Relaxed structures from a DFT study of one N2 molecule in organosilicate glass (SiCOH) with CH2 as a quarter of its bridges (modelled as Si32C16O48H32)

They can include metastable forms, forms that only their symmetry keeps from distorting, and reference structures, such as a clean host or a free molecule. Many lattices were held, and may come from another functional. Learned potentials proposed many of the starting structures, and made any amorphous part.

A cell of the film with one added N2 (16 C, 32 H, 2 N, 48 O and 32 Si atoms), relaxed in r2SCAN+rVV10:
130
Lattice="12.08 0.0068 0.0927 0.0092 11.5785 -0.2185 0.0942 -0.2168 11.8765" pbc="T T T"
O 8.8 7.127 0.032
O 8.526 0.614 0.187
H 10.283 3.943 0.346
O 2.389 2.035 0.39
H 1.26 9.543 0.401
C 6.632 5.415 0.46
Si 8.488 5.623 0.653
H 3.86 6.671 0.75
O 11.196 7.986 0.723
Si 3.255 0.816 1.025
Si 1.517 3.268 0.989
O 4.727 1.33 1.399
C 1.449 9.312 1.447
H 2.479 8.946 1.524
Si 8.265 1.02 1.748
Si 11.396 1.449 1.675
O 7.143 2.215 1.721
C 4.008 6.449 1.818
O 1.077 6.528 1.834
Si 0.257 7.953 1.813
O 0.315 2.691 1.903
O 2.415 4.208 1.908
H 6.868 10.654 1.908
Si 5.542 5.379 1.978
O 11.981 0.053 2.26
O 5.169 3.818 2.308
H 4.237 7.407 2.305
O 2.541 0.27 2.375
Si 5.651 2.276 2.374
Si 2.405 5.743 2.4
C 9.104 5.777 2.424
H 9.668 6.718 2.417
Si 1.27 10.866 2.4
C 9.788 1.774 2.472
H 9.616 2.856 2.482
C 7.61 11.177 2.533
H 9.84 5 2.671
H 8.412 10.451 2.728
O 6.365 5.993 3.263
H 9.886 1.47 3.524
H 10.677 8.898 3.471
C 11.569 8.265 3.579
Si 7.891 5.848 3.823
O 2.276 5.614 4.018
H 11.25 7.323 4.045
O 1.152 10.555 3.994
C 5.679 1.592 4.09
H 4.806 10.203 4.144
Si 6.751 0.071 4.353
H 4.657 1.388 4.437
O 8.049 4.406 4.61
O 2.096 8.176 4.573
Si 0.725 9.101 4.607
H 6.223 9.272 4.58
H 6.059 2.394 4.739
H 7.922 8.182 4.665
C 5.716 10.227 4.768
C 8.177 7.2 5.082
Si 2.204 6.677 5.207
H 9.265 7.235 5.267
O 7.961 0.363 5.46
O 0.88 6.466 6.126
O 3.508 6.513 6.127
H 0.547 1.819 6.245
Si 8.355 4.126 6.173
H 0.814 3.555 6.441
O 9.965 4.004 6.419
C 0.158 9.236 6.358
H 11.224 9.659 6.492
Si 5.086 10.23 6.496
O 7.679 2.718 6.609
Si 8.349 1.243 6.754
Si 7.474 6.901 6.788
O 4.066 8.99 6.769
O 9.956 1.448 6.926
C 0.424 2.659 6.941
N 4.777 3.85 6.931
O 5.878 7.12 6.939
H 0.826 9.929 6.889
O 4.265 0.039 6.983
O 7.713 5.305 7.052
Si 4.334 7.441 7.154
Si 0.253 7.569 7.165
Si 10.698 2.862 7.34
O 10.883 6.993 7.634
H 8.553 8.901 7.683
O 6.229 10.133 7.675
N 4.929 4.096 8.005
O 7.843 0.576 8.119
C 8.293 7.92 8.098
O 2.875 1.787 8.278
O 1.231 7.683 8.448
Si 3.854 0.528 8.487
Si 1.391 2.398 8.49
O 3.817 7.144 8.668
Si 6.791 11.253 8.731
Si 9.757 7.099 8.799
O 10.357 3.211 8.912
H 7.554 8.1 8.888
H 10.599 10.356 9.027
O 3.024 10.889 8.96
O 1.662 3.87 9.124
H 9.952 0.413 9.199
O 9.291 5.617 9.267
H 5.767 1.826 9.361
C 5.397 0.8 9.486
O 0.564 1.42 9.492
Si 2.436 7.417 9.483
C 10.374 11.23 9.654
O 7.625 10.517 9.925
Si 10.206 4.469 9.953
O 10.466 7.884 10.046
O 11.658 5.213 10.104
Si 1.11 4.812 10.307
O 2.049 6.138 10.412
O 2.637 8.732 10.411
Si 2.5 10.348 10.382
Si 11.914 0.362 10.569
H 5.174 0.672 10.55
O 0.944 10.764 10.591
Si 8.992 10.783 10.811
H 8.86 3.166 11.534
C 9.521 4.04 11.609
Si 10.033 8.009 11.607
O 3.411 10.99 11.573
O 1.071 3.953 11.659
H 6.417 6.039 11.698
O 9.383 9.494 11.746
H 6.518 4.289 11.757
O 11.492 1.135 11.93

A cell of the film with one added N2 (16 C, 32 H, 2 N, 48 O and 32 Si atoms), relaxed in r2SCAN+rVV10:
130
Lattice="12.08 0.0068 0.0927 0.0092 11.5785 -0.2185 0.0942 -0.2168 11.8765" pbc="T T T"
O 8.813 7.13 0.041
O 8.522 0.611 0.187
O 2.378 2.03 0.396
H 10.304 3.949 0.352
H 1.275 9.547 0.405
C 6.655 5.403 0.468
Si 8.506 5.627 0.667
H 3.867 6.653 0.73
O 11.212 7.989 0.716
Si 3.253 0.818 1.031
Si 1.516 3.273 0.988
O 4.724 1.337 1.397
H 2.487 8.956 1.538
C 1.456 9.318 1.453
Si 8.263 1.017 1.748
Si 11.396 1.459 1.679
O 7.143 2.215 1.72
C 4.018 6.448 1.801
O 1.088 6.531 1.831
Si 0.267 7.955 1.811
O 0.308 2.708 1.904
O 2.42 4.209 1.904
H 6.856 10.66 1.907
Si 5.551 5.381 1.976
O 11.99 0.067 2.265
O 5.172 3.823 2.31
H 4.245 7.414 2.273
O 2.549 0.27 2.386
Si 5.651 2.28 2.373
Si 2.417 5.746 2.394
C 9.113 5.782 2.439
H 9.675 6.724 2.436
Si 1.273 10.871 2.408
C 9.785 1.772 2.475
H 9.608 2.854 2.491
C 7.601 11.177 2.532
H 9.849 5.007 2.689
H 8.399 10.446 2.726
O 6.367 5.996 3.264
H 9.882 1.463 3.526
H 10.682 8.894 3.468
C 11.575 8.259 3.575
Si 7.891 5.85 3.831
O 2.295 5.619 4.012
H 11.255 7.316 4.038
O 1.15 10.553 4
C 5.672 1.595 4.09
H 4.799 10.21 4.144
Si 6.746 0.074 4.354
H 4.648 1.381 4.424
O 8.043 4.407 4.617
O 2.098 8.176 4.584
Si 0.724 9.096 4.609
H 6.214 9.276 4.581
H 6.043 2.395 4.746
H 7.912 8.183 4.674
C 5.708 10.232 4.77
C 8.17 7.202 5.09
Si 2.208 6.673 5.209
H 9.257 7.24 5.276
O 7.957 0.366 5.458
O 0.874 6.456 6.116
O 3.503 6.501 6.14
Si 8.345 4.124 6.181
H 0.539 1.803 6.251
H 0.809 3.541 6.429
O 9.957 4.001 6.425
C 0.139 9.222 6.354
H 11.2 9.634 6.477
Si 5.077 10.229 6.498
O 7.668 2.716 6.616
Si 8.342 1.243 6.757
Si 7.469 6.899 6.796
O 4.06 8.986 6.764
O 9.949 1.448 6.934
C 0.421 2.65 6.94
H 0.792 9.92 6.896
O 4.257 0.039 6.99
O 5.875 7.12 6.954
O 7.71 5.304 7.062
Si 4.33 7.437 7.158
Si 0.243 7.554 7.157
Si 10.694 2.861 7.344
O 10.88 6.967 7.636
H 8.561 8.897 7.681
O 6.224 10.124 7.674
O 7.838 0.565 8.117
C 8.296 7.919 8.1
O 2.896 1.821 8.287
O 1.226 7.678 8.437
Si 3.856 0.543 8.491
Si 1.396 2.409 8.489
O 3.812 7.16 8.676
Si 6.792 11.239 8.731
N 4.993 4.358 8.847
Si 9.756 7.091 8.802
O 10.363 3.216 8.918
H 7.561 8.106 8.892
H 10.602 10.379 9.018
O 3.01 10.916 8.965
O 1.64 3.891 9.111
H 9.947 0.432 9.205
H 5.795 1.807 9.347
O 9.281 5.615 9.281
C 5.404 0.792 9.487
O 0.579 1.43 9.499
Si 2.424 7.428 9.481
C 10.375 11.246 9.653
N 4.616 4.254 9.889
O 7.633 10.507 9.923
Si 10.205 4.471 9.962
O 10.468 7.884 10.042
O 11.65 5.227 10.118
Si 1.103 4.823 10.308
O 2.041 6.15 10.413
O 2.621 8.746 10.404
Si 2.492 10.363 10.385
Si 11.914 0.376 10.572
H 5.184 0.682 10.554
O 0.936 10.774 10.6
Si 8.997 10.784 10.81
H 8.874 3.165 11.561
C 9.535 4.041 11.623
Si 10.044 8.011 11.605
O 3.408 10.993 11.578
O 1.076 3.954 11.653
H 6.432 6 11.678
O 9.398 9.498 11.744
H 6.561 4.255 11.796
O 11.488 1.146 11.934

A cell of the film with one added N2 (16 C, 32 H, 2 N, 48 O and 32 Si atoms), relaxed in r2SCAN+rVV10:
130
Lattice="12.08 0.0068 0.0927 0.0092 11.5785 -0.2185 0.0942 -0.2168 11.8765" pbc="T T T"
O 8.779 7.057 -0.02
O 8.505 0.543 0.147
O 2.362 1.962 0.345
H 10.258 3.871 0.299
C 6.611 5.348 0.412
H 1.227 9.482 0.357
Si 8.467 5.555 0.605
H 3.84 6.602 0.699
O 11.175 7.914 0.676
Si 1.492 3.197 0.943
Si 3.23 0.745 0.982
O 4.701 1.26 1.355
C 1.422 9.246 1.401
H 2.454 8.883 1.471
Si 11.373 1.381 1.639
Si 8.242 0.95 1.706
O 7.119 2.144 1.675
C 3.988 6.381 1.768
O 1.057 6.46 1.788
Si 0.235 7.883 1.767
O 0.292 2.624 1.862
O 2.394 4.14 1.854
Si 5.521 5.309 1.93
H 6.847 10.584 1.867
O 11.956 -0.013 2.23
O 2.517 0.201 2.333
Si 5.628 2.207 2.329
O 5.146 3.749 2.26
H 4.216 7.339 2.254
C 9.763 1.709 2.43
H 9.59 2.792 2.435
Si 2.386 5.674 2.351
C 9.082 5.714 2.375
H 9.643 6.657 2.367
Si 1.247 10.797 2.361
C 7.588 11.108 2.492
H 9.821 4.941 2.622
H 8.39 10.382 2.689
O 6.343 5.921 3.216
H 10.656 8.826 3.429
H 9.859 1.411 3.484
C 11.549 8.192 3.534
Si 7.87 5.78 3.774
C 5.657 1.526 4.046
O 2.263 5.541 3.969
H 11.23 7.249 3.998
O 1.135 10.481 3.954
H 4.78 10.135 4.101
Si 6.727 0.003 4.311
H 4.636 1.325 4.396
O 2.076 8.102 4.527
H 6.198 9.206 4.537
O 8.032 4.339 4.561
H 7.894 8.115 4.616
Si 0.706 9.026 4.563
H 6.04 2.328 4.692
C 5.69 10.16 4.725
C 8.152 7.135 5.032
Si 2.187 6.603 5.16
H 9.24 7.172 5.216
O 7.936 0.292 5.42
Si 8.339 4.057 6.123
O 0.863 6.388 6.078
O 3.49 6.442 6.081
H 0.526 1.733 6.209
C 0.139 9.156 6.314
H 0.797 3.471 6.392
O 9.949 3.932 6.368
H 11.205 9.578 6.449
Si 5.063 10.162 6.455
O 7.659 2.651 6.56
Si 8.326 1.175 6.712
Si 7.455 6.834 6.741
O 4.046 8.919 6.728
N 4.722 3.751 6.844
H 0.807 9.849 6.846
O 4.239 -0.031 6.944
O 9.933 1.376 6.885
C 0.403 2.579 6.898
O 5.859 7.047 6.9
O 7.7 5.238 7.003
Si 4.314 7.368 7.111
Si 0.234 7.489 7.118
Si 10.678 2.79 7.293
O 10.864 6.912 7.587
H 8.543 8.833 7.628
O 6.209 10.066 7.631
N 4.91 4.024 7.906
C 8.278 7.855 8.047
O 7.817 0.514 8.079
O 2.853 1.718 8.244
Si 3.831 0.458 8.448
O 1.21 7.602 8.403
Si 1.368 2.329 8.451
O 3.796 7.071 8.625
Si 6.769 11.185 8.689
Si 9.738 7.029 8.751
H 7.54 8.041 8.836
O 10.336 3.147 8.864
O 3.002 10.817 8.918
H 10.574 10.297 8.978
O 1.636 3.805 9.077
H 9.929 0.355 9.161
O 9.266 5.55 9.223
H 5.741 1.756 9.326
C 5.373 0.728 9.447
Si 2.414 7.342 9.44
O 0.542 1.356 9.457
C 10.351 11.167 9.611
Si 10.183 4.403 9.906
O 7.604 10.449 9.882
O 10.447 7.817 9.996
O 11.634 5.148 10.061
Si 1.085 4.743 10.263
Si 2.476 10.276 10.339
O 2.027 6.066 10.372
O 2.612 8.66 10.366
Si 11.891 0.293 10.529
H 5.151 0.596 10.512
O 0.92 10.692 10.545
Si 8.971 10.714 10.767
H 8.834 3.097 11.486
O 3.386 10.918 11.531
O 1.041 3.877 11.611
C 9.498 3.97 11.562
Si 10.013 7.939 11.557
H 6.497 4.223 11.707
H 6.396 5.973 11.652
O 9.365 9.425 11.7
O 11.471 1.059 11.894

A cell of the film with one added N2 (16 C, 32 H, 2 N, 48 O and 32 Si atoms), relaxed in r2SCAN+rVV10:
130
Lattice="12.08 0.0068 0.0927 0.0092 11.5785 -0.2185 0.0942 -0.2168 11.8765" pbc="T T T"
O 9.238 9.742 -0.064
H 6.438 4.417 0.033
O 11.369 1.405 0.117
O 8.732 7.16 0.097
O 8.496 0.649 0.27
H 10.273 4.001 0.416
N 5.64 9.094 0.388
O 2.356 2.068 0.456
C 6.601 5.381 0.532
H 1.195 9.572 0.454
Si 8.45 5.65 0.723
H 3.819 6.678 0.803
O 11.135 8.002 0.798
Si 3.217 0.847 1.096
Si 1.483 3.301 1.057
O 4.685 1.36 1.484
C 1.39 9.341 1.5
H 2.423 8.979 1.572
Si 11.359 1.492 1.741
Si 8.232 1.057 1.83
O 7.101 2.244 1.8
C 3.973 6.473 1.874
O 1.039 6.557 1.897
Si 0.209 7.976 1.878
O 0.287 2.723 1.979
O 2.383 4.239 1.975
Si 5.504 5.399 2.048
H 6.857 10.682 1.995
O 11.929 0.087 2.32
H 4.204 7.438 2.344
O 2.49 0.296 2.436
O 5.127 3.844 2.406
C 9.754 1.827 2.538
Si 5.612 2.302 2.461
H 9.581 2.91 2.534
Si 2.369 5.776 2.465
C 9.066 5.816 2.492
H 9.623 6.76 2.481
Si 1.217 10.894 2.457
C 7.592 11.213 2.618
H 9.808 5.046 2.74
H 8.401 10.496 2.818
O 6.329 6.03 3.323
H 10.636 8.913 3.548
H 9.857 1.538 3.593
C 11.532 8.282 3.649
Si 7.853 5.883 3.89
O 2.241 5.65 4.082
H 11.218 7.338 4.115
O 1.103 10.58 4.051
C 5.641 1.612 4.174
H 4.786 10.219 4.213
Si 6.724 0.096 4.434
H 4.619 1.392 4.511
O 2.062 8.211 4.645
O 8.009 4.442 4.678
H 7.89 8.216 4.74
Si 0.686 9.127 4.672
H 6.202 9.296 4.667
H 6.01 2.412 4.83
C 5.689 10.25 4.847
C 8.138 7.232 5.152
Si 2.174 6.711 5.276
H 9.226 7.26 5.339
O 7.933 0.39 5.538
Si 8.313 4.16 6.241
O 0.85 6.498 6.198
O 3.48 6.539 6.19
H 0.522 1.877 6.309
C 0.118 9.264 6.423
H 0.777 3.614 6.514
O 9.924 4.045 6.489
H 11.183 9.686 6.557
Si 5.048 10.259 6.572
O 7.641 2.749 6.672
Si 8.321 1.281 6.824
Si 7.436 6.931 6.86
O 4.031 9.018 6.852
O 4.223 0.069 7.047
O 9.928 1.49 6.994
C 0.392 2.713 7.009
O 5.843 7.153 7.017
H 0.785 9.96 6.951
O 7.668 5.335 7.124
Si 4.298 7.464 7.227
Si 0.216 7.599 7.234
Si 10.665 2.905 7.407
O 10.848 7.021 7.705
H 8.522 8.933 7.743
O 6.194 10.177 7.752
O 7.82 0.617 8.191
C 8.259 7.955 8.164
O 2.856 1.853 8.33
Si 3.822 0.583 8.545
O 1.19 7.719 8.52
Si 1.366 2.45 8.555
O 3.772 7.161 8.737
Si 6.76 11.302 8.799
Si 9.719 7.131 8.867
O 10.326 3.25 8.981
H 7.519 8.139 8.951
O 2.985 10.954 9.028
H 10.569 10.4 9.102
O 1.63 3.918 9.2
H 9.917 0.454 9.273
O 9.252 5.65 9.337
H 5.738 1.883 9.384
C 5.367 0.86 9.538
O 0.545 1.461 9.553
Si 2.397 7.454 9.553
C 10.345 11.274 9.728
Si 10.173 4.507 10.022
O 7.594 10.574 9.995
O 10.421 7.914 10.12
O 11.622 5.255 10.174
Si 1.073 4.855 10.383
Si 2.467 10.396 10.445
O 2.006 6.185 10.495
O 2.607 8.78 10.466
Si 11.886 0.411 10.635
H 5.147 0.759 10.606
O 0.912 10.81 10.663
Si 8.961 10.825 10.885
N 5.818 8.485 11.227
H 8.855 3.192 11.62
O 3.382 11.026 11.639
O 1.032 3.988 11.731
C 9.502 4.078 11.682
H 6.361 5.93 11.696
Si 9.976 8.036 11.677

A cell of the film with one added N2 (16 C, 32 H, 2 N, 48 O and 32 Si atoms), relaxed in r2SCAN+rVV10:
130
Lattice="11.8382 0.1619 0.2626 0.1612 11.999 0.07 0.2624 0.0721 12.0268" pbc="T T T"
C 9.45 9.132 0.262
O 8.103 4.063 0.471
H 9.864 10.029 0.746
O 4.823 1.423 0.821
H 1.396 0.939 0.886
O 8.375 6.606 0.936
O 2.398 9.82 0.984
H 7.467 11.523 1.063
H 4.138 3.855 1.385
Si 8.556 8.106 1.565
Si 5.926 9.692 1.551
H 7.314 2.481 1.736
Si 8.08 5.175 1.656
C 6.724 11.335 1.847
O 7.065 8.615 1.968
Si 5.634 0.889 2.144
H 1.118 4.858 2.141
O 6.632 5.121 2.375
C 4.102 4.06 2.462
H 10.331 4.814 2.463
H 2.491 7.367 2.482
O 4.611 9.501 2.479
Si 2.994 9.668 2.478
C 6.715 2.285 2.632
H 3.936 5.148 2.558
H 0.269 3.458 2.814
H 7.309 11.151 2.765
O 2.351 1.703 2.893
H 10.582 8.293 2.928
C 1.051 4.199 3.017
C 9.365 4.957 2.97
Si 5.842 3.865 3.131
H 1.115 8.3 3.058
C 9.538 8.033 3.154
C 2.203 8.179 3.167
O 2.593 11.039 3.247
Si 2.647 3.282 3.28
N 10.776 11.819 3.288
O 4.625 0.547 3.397
H 7.412 1.987 3.421
H 9.189 4.046 3.559
Si 3.028 0.445 3.704
H 9.169 8.826 3.818
N 11.242 11.041 3.931
Si 9.653 6.424 4.1
Si 0.636 5.169 4.525
O 11.201 6.321 4.619
O 3.02 3.296 4.877
O 1.916 6.074 4.934
Si 2.479 7.587 4.872
C 6.041 4.105 4.982
H 6.912 0.768 5.103
H 7.011 4.625 5.056
H 5.289 4.836 5.321
O 4.055 7.539 5.276
O 8.687 6.399 5.429
C 2.638 0.591 5.485
H 1.555 0.438 5.587
H 8.258 1.793 5.623
O 0.333 4.137 5.749
C 7.296 1.365 5.942
O 1.709 8.55 5.918
H 8.895 10.626 5.853
Si 3.117 2.241 6.117
O 6.517 7.655 6.144
H 3.28 11.776 6.101
Si 6.133 2.774 6.289
Si 4.981 7.969 6.519
O 4.641 2.218 6.661
Si 7.9 7.02 6.702
O 4.762 9.538 6.841
H 9.998 11.608 6.793
C 9.11 10.958 6.881
Si 0.983 3.983 7.219
O 11.181 9.042 7.239
Si 7.592 0.145 7.306
O 2.112 2.824 7.258
Si 0.926 8.925 7.269
O 8.741 8.186 7.424
O 6.321 11.429 7.649
O 6.734 3.424 7.662
O 1.668 5.379 7.688
O 1.325 10.449 7.674
O 7.571 5.901 7.823
O 4.561 7.161 7.849
Si 9.7 9.442 7.772
Si 5.062 10.549 8.076
O 3.729 11.422 8.34
O 1.315 7.866 8.444
O 11.625 3.804 8.518
Si 6.883 4.679 8.64
O 8.051 0.854 8.707
Si 2.193 11.167 8.854
Si 1.595 6.353 8.987
O 1.46 0.642 9.185
O 5.407 5.092 9.19
Si 4.587 6.478 9.309
H 3.899 2.254 9.429
O 9.833 9.642 9.391
O 5.385 9.754 9.434
O 3.041 6.279 9.752
O 7.785 4.273 9.908
Si 11.66 4.101 10.123
H 11.187 6.467 10.197
H 2.762 9.188 10.193
Si 7.682 0.71 10.272
C 2.125 10.07 10.317
C 12.106 5.892 10.388
O 5.341 7.38 10.422
O 7.619 8.769 10.386
H 1.093 9.711 10.431
O 6.087 0.731 10.497
Si 1.805 1.589 10.504
C 3.587 2.148 10.478
O 0.9 2.941 10.527
Si 6.017 8.838 10.592
O 10.22 3.761 10.735
Si 8.887 9.739 10.715
H 3.644 3.151 10.92
O 8.417 11.293 10.903
Si 8.665 3.535 11.036
O 8.349 1.941 11.085
H 0.543 5.909 11.172
Si 4.721 0.988 11.341
O 4.146 11.552 11.589
Si 2.628 10.985 11.814
H 0.345 0.271 11.968
C 1.419 0.502 11.97
H 10.583 8.583 12.024
O 5.737 9.428 12.054

A cell of the film with one added N2 (16 C, 32 H, 2 N, 48 O and 32 Si atoms), relaxed in r2SCAN+rVV10:
130
Lattice="11.8382 0.1619 0.2626 0.1612 11.999 0.07 0.2624 0.0721 12.0268" pbc="T T T"
C 9.446 9.13 0.27
O 8.122 4.06 0.484
O 4.825 1.43 0.82
H 9.869 10.022 0.755
H 1.376 0.937 0.879
O 8.378 6.606 0.947
O 2.393 9.822 0.982
H 7.466 11.517 1.072
H 4.139 3.855 1.383
Si 8.548 8.109 1.574
Si 5.913 9.691 1.551
H 7.313 2.477 1.744
Si 8.085 5.175 1.666
C 6.714 11.332 1.85
O 7.05 8.61 1.963
Si 5.628 0.888 2.145
H 1.118 4.862 2.136
O 6.631 5.117 2.375
C 4.101 4.06 2.46
H 10.331 4.815 2.479
H 2.478 7.37 2.48
O 4.599 9.507 2.482
Si 2.982 9.672 2.479
C 6.711 2.281 2.638
H 3.935 5.147 2.556
H 0.266 3.463 2.811
H 7.291 11.144 2.772
O 2.342 1.705 2.89
N 10.499 11.984 2.906
C 1.049 4.203 3.011
C 9.366 4.961 2.985
H 10.555 8.339 2.962
Si 5.84 3.864 3.132
H 1.105 8.302 3.063
C 9.516 8.045 3.173
C 2.193 8.181 3.167
O 2.574 11.04 3.249
N 10.364 1.013 3.26
Si 2.644 3.284 3.276
O 4.612 0.544 3.392
H 7.405 1.985 3.43
H 9.19 4.052 3.578
Si 3.015 0.446 3.702
H 9.116 8.825 3.836
Si 9.654 6.432 4.11
Si 0.637 5.174 4.52
O 11.209 6.336 4.613
O 3.019 3.297 4.873
O 1.922 6.071 4.931
Si 2.476 7.587 4.871
C 6.04 4.109 4.983
H 6.916 0.773 5.111
H 7.011 4.628 5.054
H 5.29 4.842 5.321
O 4.052 7.545 5.273
O 8.701 6.395 5.448
C 2.635 0.594 5.485
H 1.553 0.444 5.593
H 8.26 1.804 5.627
O 0.33 4.142 5.743
C 7.299 1.374 5.948
O 1.701 8.544 5.92
H 8.938 10.66 5.854
Si 3.117 2.245 6.116
O 6.512 7.627 6.146
H 3.279 11.78 6.099
Si 6.133 2.781 6.293
Si 4.981 7.967 6.517
O 4.64 2.224 6.662
Si 7.903 7.018 6.713
O 4.786 9.54 6.833
H 10.017 11.629 6.835
C 9.128 10.977 6.892
Si 0.979 3.987 7.213
O 11.176 9.04 7.246
Si 7.601 0.155 7.312
O 2.109 2.83 7.254
Si 0.922 8.921 7.273
O 8.726 8.206 7.421
O 6.734 3.433 7.664
O 1.661 5.383 7.686
O 1.326 10.446 7.673
O 6.332 11.434 7.655
O 7.586 5.907 7.846
Si 9.697 9.45 7.777
O 4.545 7.171 7.851
Si 5.072 10.549 8.072
O 3.735 11.417 8.33
O 11.619 3.804 8.509
O 1.309 7.865 8.45
Si 6.881 4.683 8.649
O 8.055 0.861 8.717
Si 2.2 11.165 8.849
Si 1.588 6.351 8.989
O 1.469 0.641 9.177
O 5.401 5.099 9.184
Si 4.577 6.482 9.309
H 3.899 2.267 9.433
O 9.826 9.642 9.397
O 5.388 9.755 9.432
O 3.033 6.275 9.754
O 7.766 4.269 9.928
Si 11.652 4.097 10.114
H 11.179 6.464 10.198
H 2.77 9.188 10.193
Si 7.68 0.71 10.28
C 2.132 10.07 10.313
C 12.097 5.887 10.386
O 5.332 7.383 10.423
O 7.614 8.767 10.398
H 1.1 9.709 10.424
O 6.083 0.733 10.496
Si 1.804 1.59 10.497
C 3.584 2.154 10.48
O 0.894 2.938 10.517
Si 6.011 8.838 10.594
O 10.211 3.752 10.721
Si 8.883 9.738 10.724
H 3.636 3.154 10.928
O 8.412 11.292 10.909
Si 8.661 3.531 11.045
O 8.345 1.937 11.102
H 0.534 5.9 11.172
Si 4.719 0.993 11.342
O 4.142 11.559 11.593
Si 2.626 10.987 11.812
H 0.339 0.262 11.945
C 1.411 0.5 11.96
H 10.572 8.573 12.03
O 5.721 9.429 12.054

A cell of the film with one added N2 (16 C, 32 H, 2 N, 48 O and 32 Si atoms), relaxed in r2SCAN+rVV10:
130
Lattice="11.8382 0.1619 0.2626 0.1612 11.999 0.07 0.2624 0.0721 12.0268" pbc="T T T"
C 9.444 9.145 0.283
O 8.125 4.072 0.491
O 4.825 1.439 0.827
H 9.858 10.042 0.766
H 1.39 0.944 0.89
O 8.381 6.617 0.959
O 2.395 9.824 0.989
H 7.465 11.531 1.074
H 4.143 3.862 1.393
Si 8.551 8.119 1.586
Si 5.918 9.701 1.562
H 7.315 2.483 1.749
Si 8.088 5.184 1.676
C 6.717 11.343 1.854
O 7.054 8.621 1.982
Si 5.629 0.897 2.151
H 1.13 4.879 2.15
O 6.635 5.126 2.386
C 4.106 4.068 2.47
H 10.332 4.816 2.494
H 2.496 7.375 2.491
O 4.604 9.518 2.492
Si 2.986 9.679 2.486
C 6.713 2.289 2.645
H 3.94 5.155 2.565
H 0.273 3.478 2.811
H 7.3 11.16 2.774
N 10.362 0.676 2.888
O 2.344 1.715 2.898
C 1.056 4.216 3.022
C 9.367 4.968 2.997
H 10.567 8.331 2.963
Si 5.844 3.872 3.142
H 1.114 8.299 3.064
C 9.527 8.052 3.18
C 2.202 8.186 3.175
Si 2.649 3.292 3.287
O 2.574 11.049 3.252
O 4.613 0.553 3.398
H 7.408 1.988 3.434
H 9.183 4.062 3.591
Si 3.016 0.454 3.709
N 10.947 0.761 3.83
H 9.138 8.836 3.846
Si 9.657 6.44 4.122
Si 0.641 5.182 4.533
O 11.21 6.34 4.63
O 3.024 3.303 4.883
O 1.926 6.079 4.943
Si 2.481 7.596 4.881
C 6.043 4.114 4.994
H 6.932 0.782 5.115
H 7.013 4.635 5.066
H 5.292 4.846 5.332
O 4.056 7.557 5.285
C 2.634 0.6 5.491
O 8.699 6.408 5.455
H 1.55 0.455 5.593
H 8.269 1.814 5.646
O 0.336 4.146 5.754
O 1.702 8.554 5.926
H 8.932 10.659 5.866
C 7.307 1.381 5.958
Si 3.121 2.248 6.123
H 3.274 11.782 6.105
O 6.515 7.646 6.16
Si 6.136 2.785 6.302
Si 4.983 7.98 6.53
O 4.645 2.223 6.667
Si 7.904 7.028 6.724
O 4.781 9.552 6.848
H 10.017 11.63 6.836
C 9.128 10.98 6.902
Si 0.986 3.99 7.224
Si 7.604 0.161 7.322
O 2.116 2.834 7.264
Si 0.926 8.93 7.281
O 11.18 9.048 7.257
O 8.733 8.208 7.438
O 6.735 3.436 7.675
O 1.667 5.387 7.695
O 1.332 10.454 7.682
O 6.334 11.443 7.666
Si 9.701 9.456 7.79
O 7.583 5.912 7.85
O 4.547 7.181 7.861
Si 5.072 10.562 8.086
O 3.737 11.433 8.344
O 11.627 3.807 8.519
O 1.315 7.872 8.455
O 8.057 0.871 8.725
Si 6.88 4.689 8.657
Si 2.201 11.175 8.859
Si 1.592 6.357 8.997
O 1.463 0.648 9.189
O 5.399 5.105 9.19
Si 4.58 6.49 9.318
H 3.896 2.261 9.436
O 9.833 9.649 9.41
O 5.386 9.765 9.445
O 3.036 6.284 9.765
O 7.765 4.281 9.937
Si 11.655 4.104 10.123
H 11.181 6.471 10.199
H 2.772 9.196 10.198
Si 7.681 0.72 10.287
C 2.134 10.078 10.322
C 12.099 5.895 10.392
O 5.338 7.39 10.43
O 7.617 8.779 10.403
H 1.103 9.718 10.432
O 6.085 0.739 10.504
Si 1.803 1.596 10.509
C 3.584 2.156 10.485
O 0.894 2.945 10.533
Si 6.014 8.846 10.603
O 10.211 3.759 10.724
Si 8.885 9.749 10.733
H 3.641 3.16 10.926
O 8.416 11.303 10.916
O 8.342 1.95 11.109
Si 8.661 3.541 11.053
H 0.531 5.911 11.178
Si 4.72 0.999 11.35
O 4.147 11.563 11.605
Si 2.629 10.992 11.821
H 0.343 0.272 11.968
C 1.416 0.506 11.974
H 10.577 8.594 12.047
O 5.728 9.432 12.067
